Relaxed structures: Pm-3m NdCd(110) on F-43m ZnS(110)

1 cell of NdCd(110) on 1 of ZnS(110), with [001] along [1-10]; the film is strained by −0.7% and −0.7% in the plane and +0.8% along its normal. The learned potential PET-MAD placed the film on the substrate, for up to three pairs of terminations. DFT then relaxed up to 6 Å on each side of the interface, with the rest of the substrate held and the rest of the film rigid, and the same atoms of each slab alone.

The interface (5 Cd, 5 Nd, 10 S and 10 Zn atoms), relaxed in r2SCAN+rVV10:
30
Lattice="3.7975 0 0 0 5.3705 0 0 0 44.8" pbc="T T F"
S 3.796 4.121 6.984
Zn 1.896 3.067 7.549
Zn 0.002 5.366 8.924
S 1.9 1.343 9.025
Zn 1.9 2.696 10.931
S 0.001 4.047 10.882
Zn 0 0 12.802
S 1.899 1.343 12.802
Zn 1.899 2.685 14.701
S 0 4.028 14.701
Zn 0 0 16.6
S 1.899 1.343 16.6
Zn 1.899 2.685 18.498
S 0 4.028 18.498
Zn 3.797 0.002 20.406
S 1.898 1.336 20.388
Zn 1.897 2.681 22.276
S 3.795 4.025 22.311
S 1.895 1.381 24.201
Zn 3.793 5.032 24.413
Nd 3.793 2.284 26.187
Cd 1.894 4.869 26.582
Cd 1.894 2.26 28.993
Nd 3.792 4.958 29.152
Nd 3.793 2.263 31.772
Cd 1.894 4.948 31.772
Nd 3.788 4.947 34.48
Cd 1.896 2.264 34.829
Cd 1.895 4.952 37.189
Nd 3.791 2.264 37.525

The strained slab of Pm-3m NdCd(110) alone (5 Cd and 5 Nd atoms), relaxed in r2SCAN+rVV10:
10
Lattice="3.7975 0 0 0 5.3705 0 0 0 25.6" pbc="T T F"
Cd 1.883 5.005 7.368
Nd 3.781 2.321 7.456
Nd 3.782 5.004 10.036
Cd 1.883 2.319 10.1
Nd 3.781 2.317 12.796
Cd 1.883 5.002 12.796
Nd 3.777 5.001 15.503
Cd 1.885 2.317 15.853
Cd 1.884 5.006 18.212
Nd 3.78 2.318 18.548
